Relaxed structures from a DFT study of AlCl3 adsorbed on amorphous SiO2 with 4.1 OH per nm²

They can include metastable forms and reference structures, such as a clean host or a free molecule. Learned potentials proposed many of the starting structures, and made any amorphous part.

A slab (AlCl3H12O60Si29), relaxed in r2SCAN+rVV10 with the first 34 atoms held:
105
Lattice="12.0481 0 0 -0.1842 12.0409 0 0 0 32" pbc="T T F"
H 6.495 8.504 5
H 1.397 2.37 5.221
H 5.891 4.253 5.189
H 11.44 11.547 5.236
O 0.269 11.591 5.618
O 0.771 2.226 5.933
O 8.161 3.645 6.092
H 10.633 4.226 6.212
Si 6.606 3.958 6.436
Si 6.571 8.685 6.449
Si 0.771 0.764 6.654
O 7.192 10.182 6.744
H 2.94 4.14 6.884
Si 9.444 3.98 7.027
O 5.941 2.668 7.147
O 7.549 7.546 7.092
O 5.076 8.57 7.086
O 2.237 0.405 7.21
O 6.488 5.182 7.481
O 9.145 0.083 7.704
O 11.695 0.874 7.784
O 9.067 5.368 7.81
O 3.884 10.753 7.875
O 9.703 2.679 7.951
Si 7.654 6.183 7.968
Si 7.948 10.878 8
Si 3.326 0.06 8.346
Si 10.2 1.178 8.301
Si 4.285 9.267 8.312
O 8.806 9.659 8.647
O 2.967 8.441 8.835
O 6.863 11.426 9.101
O 5.329 9.28 9.562
O 2.308 11.819 9.685
Si 3.011 4.296 8.329
O 3.007 5.891 8.462
O 4.473 1.165 8.662
Si 5.359 2.519 8.663
O 4.384 3.752 8.986
O 1.81 3.578 9.148
O 7.335 6.409 9.543
Si 2.843 7.021 9.575
O 6.53 2.642 9.798
O 10.342 1.081 9.901
Si 9.199 9.476 10.216
O 1.399 6.789 10.274
O 11.744 3.252 10.548
O 10.692 9.982 10.482
O 4.127 7.033 10.58
O 9.065 3.188 10.727
Si 1.311 3.304 10.669
O 9 7.965 10.73
Si 7.105 11.488 10.71
Si 10.464 2.351 10.907
Si 4.953 8.405 10.914
O 7.943 0.875 11.046
Si 7.635 2.453 10.962
Si 7.653 7.091 10.968
Si 2.006 0.279 11.139
O 8.185 10.371 11.097
O 1.967 1.912 11.22
O 0.322 11.795 11.337
O 6.403 8.002 11.48
O 1.698 4.571 11.628
Si 1.16 6.112 11.738
O 5.865 11.336 11.743
Si 11.451 10.558 11.786
O 3.98 9.262 11.869
O 7.923 6.079 12.203
O 11.686 6.138 12.307
O 0.269 9.312 12.328
O 2.735 11.603 12.27
O 10.681 1.823 12.407
O 7.215 2.811 12.499
O 1.947 7.149 12.721
O 10.404 11.2 12.862
Si 3.344 10.266 12.971
Si 1.149 8.427 13.372
Si 5.914 11.344 13.394
Si 10.36 0.654 13.474
O 8.774 0.872 13.818
Si 7.466 1.827 13.771
Si 8.139 6.547 13.752
O 6.22 0.83 13.918
Si 11.258 6.446 13.87
O 2.276 9.463 13.893
O 7.132 10.414 13.941
O 4.541 10.733 13.94
O 9.705 6.851 13.959
H 7.262 8.679 14.088
H 7.979 10.856 14.068
O 7.216 7.727 14.29
O 0.087 7.739 14.388
O 11.594 5.101 14.684
O 7.661 5.282 14.71
O 11.274 0.741 14.785
H 7.6 3.894 14.774
O 7.581 2.872 15.041
H 11.115 1.439 15.435
H 11.137 4.836 15.488
H 7.306 5.549 15.573
Al 8.08 2.665 16.805
Cl 10.197 3.055 16.811
Cl 7.606 0.679 17.266
Cl 7.037 4.264 17.723

A slab (AlCl3H12O60Si29), relaxed in r2SCAN+rVV10 with the first 34 atoms held:
105
Lattice="12.0481 0 0 -0.1842 12.0409 0 0 0 32" pbc="T T F"
H 6.495 8.504 5
H 1.397 2.37 5.221
H 5.891 4.253 5.189
H 11.44 11.547 5.236
O 0.269 11.591 5.618
O 0.771 2.226 5.933
O 8.161 3.645 6.092
H 10.633 4.226 6.212
Si 6.606 3.958 6.436
Si 6.571 8.685 6.449
Si 0.771 0.764 6.654
O 7.192 10.182 6.744
H 2.94 4.14 6.884
Si 9.444 3.98 7.027
O 5.941 2.668 7.147
O 7.549 7.546 7.092
O 5.076 8.57 7.086
O 2.237 0.405 7.21
O 6.488 5.182 7.481
O 9.145 0.083 7.704
O 11.695 0.874 7.784
O 9.067 5.368 7.81
O 3.884 10.753 7.875
O 9.703 2.679 7.951
Si 7.654 6.183 7.968
Si 7.948 10.878 8
Si 3.326 0.06 8.346
Si 10.2 1.178 8.301
Si 4.285 9.267 8.312
O 8.806 9.659 8.647
O 2.967 8.441 8.835
O 6.863 11.426 9.101
O 5.329 9.28 9.562
O 2.308 11.819 9.685
Si 3.01 4.297 8.331
O 3.004 5.893 8.464
O 4.472 1.165 8.662
Si 5.361 2.519 8.665
O 4.382 3.75 8.986
O 1.807 3.591 9.158
O 7.312 6.421 9.532
Si 2.848 7.022 9.577
O 6.531 2.64 9.801
O 10.34 1.083 9.902
Si 9.202 9.471 10.214
O 1.408 6.791 10.29
O 11.733 3.26 10.55
O 10.695 9.976 10.491
O 4.134 7.032 10.579
Si 1.3 3.307 10.674
O 8.993 7.958 10.714
Si 7.106 11.482 10.707
O 9.056 3.175 10.769
Si 10.461 2.345 10.921
Si 4.957 8.406 10.915
Si 7.617 2.447 10.986
Si 7.646 7.085 10.959
Si 2.012 0.28 11.142
O 7.934 0.869 11.052
O 8.196 10.372 11.099
O 1.955 1.913 11.219
O 0.337 11.777 11.359
O 6.405 8 11.494
O 1.685 4.571 11.647
O 5.872 11.297 11.737
Si 1.174 6.119 11.755
Si 11.441 10.559 11.801
O 3.967 9.259 11.856
O 7.922 6.028 12.147
O 11.704 6.151 12.346
O 0.25 9.303 12.347
O 2.764 11.622 12.268
O 10.726 1.806 12.409
O 7.156 2.795 12.512
O 1.962 7.161 12.735
O 10.384 11.205 12.866
Si 3.366 10.279 12.964
Si 1.177 8.453 13.375
Si 5.951 11.268 13.39
Si 10.343 0.664 13.49
Si 8.242 6.425 13.699
O 9.692 7.162 13.724
H 8.036 10.478 13.7
O 8.77 0.94 13.804
Si 7.414 1.815 13.79
Si 11.199 6.615 13.839
O 6.225 0.753 13.909
O 2.286 9.496 13.89
O 7.119 10.265 13.903
O 4.566 10.689 13.945
H 7.022 8.264 14.21
O 7.106 7.315 14.385
O 0.14 7.771 14.428
O 8.402 5.026 14.551
O 11.243 0.744 14.811
O 11.139 5.319 14.821
H 7.679 3.795 14.852
H 9.293 4.907 14.939
O 7.396 2.828 15.099
H 10.984 1.36 15.513
H 11.734 5.204 15.564
Cl 9.972 2.957 16.816
Al 7.876 2.437 16.865
Cl 7.571 0.366 17.027
Cl 6.76 3.755 18.04

A slab (H12O60Si29), relaxed in r2SCAN+rVV10 with the first 34 atoms held:
101
Lattice="12.0481 0 0 -0.1842 12.0409 0 0 0 28" pbc="T T F"
H 6.495 8.504 5
H 1.397 2.37 5.221
H 5.891 4.253 5.189
H 11.44 11.547 5.236
O 0.269 11.591 5.618
O 0.771 2.226 5.933
O 8.161 3.645 6.092
H 10.633 4.226 6.212
Si 6.606 3.958 6.436
Si 6.571 8.685 6.449
Si 0.771 0.764 6.654
O 7.192 10.182 6.744
H 2.94 4.14 6.884
Si 9.444 3.98 7.027
O 5.941 2.668 7.147
O 7.549 7.546 7.092
O 5.076 8.57 7.086
O 2.237 0.405 7.21
O 6.488 5.182 7.481
O 9.145 0.083 7.704
O 11.695 0.874 7.784
O 9.067 5.368 7.81
O 3.884 10.753 7.875
O 9.703 2.679 7.951
Si 7.654 6.183 7.968
Si 7.948 10.878 8
Si 3.326 0.06 8.346
Si 10.2 1.178 8.301
Si 4.285 9.267 8.312
O 8.806 9.659 8.647
O 2.967 8.441 8.835
O 6.863 11.426 9.101
O 5.329 9.28 9.562
O 2.308 11.819 9.685
Si 3.014 4.297 8.33
O 3.007 5.892 8.465
O 4.471 1.166 8.661
Si 5.364 2.518 8.666
O 4.386 3.752 8.985
O 1.811 3.586 9.155
O 7.329 6.399 9.545
Si 2.843 7.022 9.578
O 6.531 2.634 9.801
O 10.361 1.095 9.9
Si 9.194 9.472 10.217
O 1.403 6.787 10.288
O 10.687 9.975 10.499
O 11.738 3.279 10.551
O 4.127 7.036 10.583
O 9.058 3.195 10.746
Si 1.305 3.311 10.672
O 8.995 7.957 10.714
Si 7.114 11.501 10.705
Si 10.461 2.366 10.906
Si 4.956 8.406 10.912
O 7.983 0.874 11.007
Si 7.629 2.445 10.981
Si 7.651 7.083 10.967
Si 2.007 0.279 11.14
O 8.177 10.365 11.102
O 1.948 1.912 11.221
O 0.332 11.774 11.358
O 6.405 8.001 11.479
O 1.701 4.57 11.644
O 5.873 11.377 11.739
Si 1.18 6.116 11.757
Si 11.448 10.548 11.803
O 3.988 9.273 11.862
O 7.919 6.091 12.222
O 0.264 9.299 12.349
O 2.755 11.62 12.27
O 10.71 1.826 12.4
O 11.716 6.141 12.357
O 7.177 2.774 12.501
O 1.98 7.16 12.723
O 10.395 11.191 12.876
Si 3.37 10.284 12.966
Si 1.186 8.438 13.377
Si 5.937 11.355 13.391
Si 10.33 0.661 13.452
Si 8.198 6.646 13.734
O 9.712 7.223 13.742
H 8.036 10.651 13.705
O 8.755 0.868 13.762
Si 7.452 1.86 13.84
Si 11.192 6.589 13.852
O 2.299 9.486 13.892
O 7.134 10.367 13.896
O 4.568 10.728 13.94
O 6.231 0.808 13.97
H 7.114 8.642 14.104
O 7.14 7.69 14.318
O 0.157 7.744 14.424
O 11.259 0.763 14.768
O 11.182 5.294 14.825
O 8.118 5.389 14.806
H 7.732 3.749 14.926
O 7.552 2.81 15.121
H 11.342 1.608 15.214
H 10.326 5.064 15.198
H 7.625 5.662 15.588
